Relaxed structures: Fm-3m Al(111) on Fm-3m K2SnCl6(110)

20 cells of Al(111) on 2 of K2SnCl6(110), with [2-1-1] along [001]; the film is strained by +1.4% and −0.6% in the plane and −0.1% along its normal. The learned potential PET-MAD placed the film on the substrate, for up to three pairs of terminations. DFT then relaxed up to 6 Å on each side of the interface, with the rest of the substrate held and the rest of the film rigid, and the same atoms of each slab alone.

The interface (Al120Cl72K24Sn12), relaxed in r2SCAN+rVV10:
228
Lattice="0 9.8807 0 -13.9734 0 0 0 0 48" pbc="T T F"
Cl -12.274 4.948 6.616
Cl -8.689 4.937 6.618
Cl -5.287 4.948 6.616
Cl -1.702 4.937 6.618
Sn -10.483 4.939 8.223
Sn -3.497 4.939 8.223
Cl -10.491 2.498 8.316
Cl -3.505 2.498 8.316
Cl -10.477 7.381 8.319
Cl -3.49 7.381 8.319
K -6.992 2.726 8.533
K -0.005 2.726 8.533
K -6.991 7.162 8.541
K -0.004 7.162 8.541
Cl -8.691 0.008 10.043
Cl -1.704 0.008 10.043
Cl -12.167 4.944 10.048
Cl -5.18 4.944 10.048
Cl -12.275 9.877 10.04
Cl -5.288 9.877 10.04
Cl -8.804 4.937 10.05
Cl -1.817 4.937 10.05
Sn -6.987 0.001 11.796
Sn 0 0.001 11.796
Cl -13.968 2.441 11.818
Cl -6.982 2.441 11.818
K -10.482 2.496 11.782
K -3.495 2.496 11.782
K -10.483 7.383 11.782
Cl -6.995 7.443 11.816
K -3.496 7.383 11.782
Cl -0.008 7.443 11.816
Cl -12.251 0 13.513
Cl -8.71 0 13.513
Cl -5.264 0 13.513
Cl -1.723 0 13.513
Cl -12.203 4.94 13.561
Cl -8.757 4.94 13.561
Cl -5.216 4.94 13.561
Cl -1.77 4.94 13.561
Cl -10.48 2.504 15.284
K -6.987 2.47 15.284
Cl -3.493 2.504 15.284
K 0 2.47 15.284
Sn -10.48 4.94 15.284
Sn -3.493 4.94 15.284
Cl -10.48 7.377 15.284
K -6.987 7.41 15.284
Cl -3.493 7.377 15.284
K 0 7.41 15.284
Cl -12.203 4.94 17.007
Cl -8.757 4.94 17.007
Cl -5.216 4.94 17.007
Cl -1.77 4.94 17.007
Cl -12.251 0 17.054
Cl -8.71 0 17.054
Cl -5.264 0 17.054
Cl -1.723 0 17.054
Sn -6.987 0 18.777
Sn 0 0 18.777
Cl -6.987 2.437 18.777
Cl 0 2.437 18.777
K -10.48 2.47 18.777
K -3.493 2.47 18.777
K -10.48 7.41 18.777
Cl -6.987 7.444 18.777
K -3.493 7.41 18.777
Cl 0 7.444 18.777
Cl -12.251 0 20.5
Cl -8.71 0 20.5
Cl -5.264 0 20.5
Cl -1.723 0 20.5
Cl -12.203 4.94 20.548
Cl -8.757 4.94 20.548
Cl -5.216 4.94 20.548
Cl -1.77 4.94 20.548
Cl -3.365 7.389 22.187
K -6.951 7.509 22.233
K -13.946 2.402 22.291
Cl -10.369 2.508 22.307
Cl -3.585 2.506 22.254
Sn -3.496 4.946 22.255
Sn -10.476 4.957 22.267
K -13.963 7.366 22.254
Cl -10.587 7.401 22.263
K -6.96 2.297 22.379
Cl -1.766 4.838 23.988
Cl -12.232 4.857 23.953
Cl -8.758 5.106 24.015
Cl -5.223 5.112 23.977
Cl -5.144 9.69 24.149
Cl -8.504 9.574 24.233
Cl -1.524 0.319 24.337
Cl -12.114 0.399 24.83
K -3.159 7.448 25.307
K -3.743 2.509 25.439
K -10.066 2.609 25.548
K -10.606 7.463 25.581
Cl -6.905 2.49 25.842
Cl -13.969 7.386 25.888
Sn -6.802 9.828 26.117
Sn -0.092 9.864 26.404
Cl -7.716 6.865 27.171
Cl -1.35 2.778 27.316
Cl -11.549 4.841 27.271
Cl -3.815 5.188 27.325
Cl -3.475 9.753 27.3
Cl -9.555 0.125 27.407
Al -7.606 7.309 29.395
Al -1.925 2.489 29.525
Al -11.757 4.91 29.51
Al -3.399 4.967 29.544
Al -3.401 9.861 29.591
Al -9.014 9.84 29.654
Al -7.57 2.432 29.918
Al -4.75 2.446 29.918
Al -0.593 4.946 29.932
Al -13.159 7.386 29.918
Al -6.238 9.809 29.892
Al -0.591 9.859 29.911
Al -13.124 2.457 29.97
Al -10.357 2.458 29.998
Al -8.976 4.88 29.975
Al -6.199 4.889 29.961
Al -10.379 7.356 29.978
Al -4.827 7.395 29.978
Al -2.005 7.413 29.958
Al -11.806 9.842 29.974
Al -10.351 0.784 32.236
Al -7.58 0.785 32.216
Al -4.77 0.801 32.2
Al -2.012 0.833 32.179
Al -11.77 3.296 32.248
Al -3.364 3.301 32.175
Al -0.619 3.264 32.206
Al -13.16 5.735 32.225
Al -10.385 5.729 32.241
Al -4.762 5.732 32.222
Al -7.574 5.774 32.231
Al -2.005 5.751 32.228
Al -8.953 8.222 32.192
Al -6.196 8.206 32.235
Al -3.389 8.255 32.236
Al -13.176 0.804 32.266
Al -8.961 3.27 32.272
Al -6.17 3.265 32.253
Al -11.773 8.204 32.264
Al -0.599 8.224 32.25
Al -11.769 1.626 34.53
Al -8.974 1.626 34.53
Al -6.179 1.626 34.53
Al -3.385 1.626 34.53
Al -0.59 1.626 34.53
Al -13.166 4.096 34.53
Al -10.371 4.096 34.53
Al -7.577 4.096 34.53
Al -4.782 4.096 34.53
Al -1.987 4.096 34.53
Al -11.769 6.566 34.53
Al -8.974 6.566 34.53
Al -6.179 6.566 34.53
Al -3.385 6.566 34.53
Al -0.59 6.566 34.53
Al -13.166 9.036 34.53
Al -10.371 9.036 34.53
Al -7.577 9.036 34.53
Al -4.782 9.036 34.53
Al -1.987 9.036 34.53
Al -13.166 2.449 36.824
Al -10.371 2.449 36.824
Al -7.577 2.449 36.824
Al -4.782 2.449 36.824
Al -1.987 2.449 36.824
Al -11.769 4.919 36.824
Al -8.974 4.919 36.824
Al -6.179 4.919 36.824
Al -3.385 4.919 36.824
Al -0.59 4.919 36.824
Al -13.166 7.389 36.824
Al -10.371 7.389 36.824
Al -7.577 7.389 36.824
Al -4.782 7.389 36.824
Al -1.987 7.389 36.824
Al -11.769 9.86 36.824
Al -8.974 9.86 36.824
Al -6.179 9.86 36.824
Al -3.385 9.86 36.824
Al -0.59 9.86 36.824
Al -13.162 0.814 39.114
Al -10.368 0.814 39.114
Al -7.573 0.814 39.114
Al -4.779 0.814 39.114
Al -1.984 0.814 39.114
Al -11.765 3.285 39.114
Al -8.97 3.285 39.114
Al -6.176 3.285 39.114
Al -3.381 3.285 39.114
Al -0.586 3.285 39.114
Al -13.162 5.755 39.114
Al -10.368 5.755 39.114
Al -7.573 5.755 39.114
Al -4.779 5.755 39.114
Al -1.984 5.755 39.114
Al -11.765 8.225 39.114
Al -8.97 8.225 39.114
Al -6.176 8.225 39.114
Al -3.381 8.225 39.114
Al -0.586 8.225 39.114
Al -11.766 1.649 41.428
Al -8.971 1.649 41.428
Al -6.176 1.649 41.428
Al -3.382 1.649 41.428
Al -0.587 1.649 41.428
Al -13.163 4.12 41.428
Al -10.369 4.12 41.428
Al -7.574 4.12 41.428
Al -4.779 4.12 41.428
Al -1.984 4.12 41.428
Al -11.766 6.59 41.428
Al -8.971 6.59 41.428
Al -6.176 6.59 41.428
Al -3.382 6.59 41.428
Al -0.587 6.59 41.428
Al -13.163 9.06 41.428
Al -10.369 9.06 41.428
Al -7.574 9.06 41.428
Al -4.779 9.06 41.428
Al -1.984 9.06 41.428

The strained slab of Fm-3m Al(111) alone (Al120), relaxed in r2SCAN+rVV10:
120
Lattice="0 9.8807 0 -13.9734 0 0 0 0 25.6" pbc="T T F"
Al -13.155 2.448 7.043
Al -10.36 2.448 7.043
Al -7.565 2.448 7.043
Al -4.771 2.448 7.043
Al -1.976 2.448 7.043
Al -11.757 4.918 7.043
Al -8.963 4.918 7.043
Al -6.168 4.918 7.043
Al -3.373 4.918 7.043
Al -0.579 4.918 7.043
Al -13.155 7.389 7.043
Al -10.36 7.389 7.043
Al -7.565 7.389 7.043
Al -4.771 7.389 7.043
Al -1.976 7.389 7.043
Al -11.757 9.859 7.043
Al -8.963 9.859 7.043
Al -6.168 9.859 7.043
Al -3.373 9.859 7.043
Al -0.579 9.859 7.043
Al -13.155 0.808 9.377
Al -10.36 0.808 9.377
Al -7.566 0.808 9.377
Al -4.771 0.808 9.377
Al -1.976 0.808 9.377
Al -11.758 3.278 9.377
Al -8.963 3.278 9.377
Al -6.168 3.278 9.377
Al -3.374 3.278 9.377
Al -0.579 3.278 9.377
Al -13.155 5.749 9.377
Al -10.36 5.749 9.377
Al -7.566 5.749 9.377
Al -4.771 5.749 9.377
Al -1.976 5.749 9.377
Al -11.758 8.219 9.377
Al -8.963 8.219 9.377
Al -6.168 8.219 9.377
Al -3.374 8.219 9.377
Al -0.579 8.219 9.377
Al -11.757 1.643 11.652
Al -8.963 1.643 11.652
Al -6.168 1.643 11.652
Al -3.373 1.643 11.652
Al -0.578 1.643 11.652
Al -13.155 4.113 11.652
Al -10.36 4.113 11.652
Al -7.565 4.113 11.652
Al -4.771 4.113 11.652
Al -1.976 4.113 11.652
Al -11.757 6.583 11.652
Al -8.963 6.583 11.652
Al -6.168 6.583 11.652
Al -3.373 6.583 11.652
Al -0.578 6.583 11.652
Al -13.155 9.054 11.652
Al -10.36 9.054 11.652
Al -7.565 9.054 11.652
Al -4.771 9.054 11.652
Al -1.976 9.054 11.652
Al -13.155 2.466 13.946
Al -10.36 2.466 13.946
Al -7.565 2.466 13.946
Al -4.771 2.466 13.946
Al -1.976 2.466 13.946
Al -11.757 4.937 13.946
Al -8.963 4.937 13.946
Al -6.168 4.937 13.946
Al -3.373 4.937 13.946
Al -0.578 4.937 13.946
Al -13.155 7.407 13.946
Al -10.36 7.407 13.946
Al -7.565 7.407 13.946
Al -4.771 7.407 13.946
Al -1.976 7.407 13.946
Al -11.757 9.877 13.946
Al -8.963 9.877 13.946
Al -6.168 9.877 13.946
Al -3.373 9.877 13.946
Al -0.578 9.877 13.946
Al -13.151 0.832 16.236
Al -10.356 0.832 16.236
Al -7.562 0.832 16.236
Al -4.767 0.832 16.236
Al -1.972 0.832 16.236
Al -11.754 3.302 16.236
Al -8.959 3.302 16.236
Al -6.164 3.302 16.236
Al -3.37 3.302 16.236
Al -0.575 3.302 16.236
Al -13.151 5.772 16.236
Al -10.356 5.772 16.236
Al -7.562 5.772 16.236
Al -4.767 5.772 16.236
Al -1.972 5.772 16.236
Al -11.754 8.242 16.236
Al -8.959 8.242 16.236
Al -6.164 8.242 16.236
Al -3.37 8.242 16.236
Al -0.575 8.242 16.236
Al -11.754 1.667 18.55
Al -8.96 1.667 18.55
Al -6.165 1.667 18.55
Al -3.37 1.667 18.55
Al -0.576 1.667 18.55
Al -13.152 4.137 18.55
Al -10.357 4.137 18.55
Al -7.562 4.137 18.55
Al -4.768 4.137 18.55
Al -1.973 4.137 18.55
Al -11.754 6.607 18.55
Al -8.96 6.607 18.55
Al -6.165 6.607 18.55
Al -3.37 6.607 18.55
Al -0.576 6.607 18.55
Al -13.152 9.078 18.55
Al -10.357 9.078 18.55
Al -7.562 9.078 18.55
Al -4.768 9.078 18.55
Al -1.973 9.078 18.55
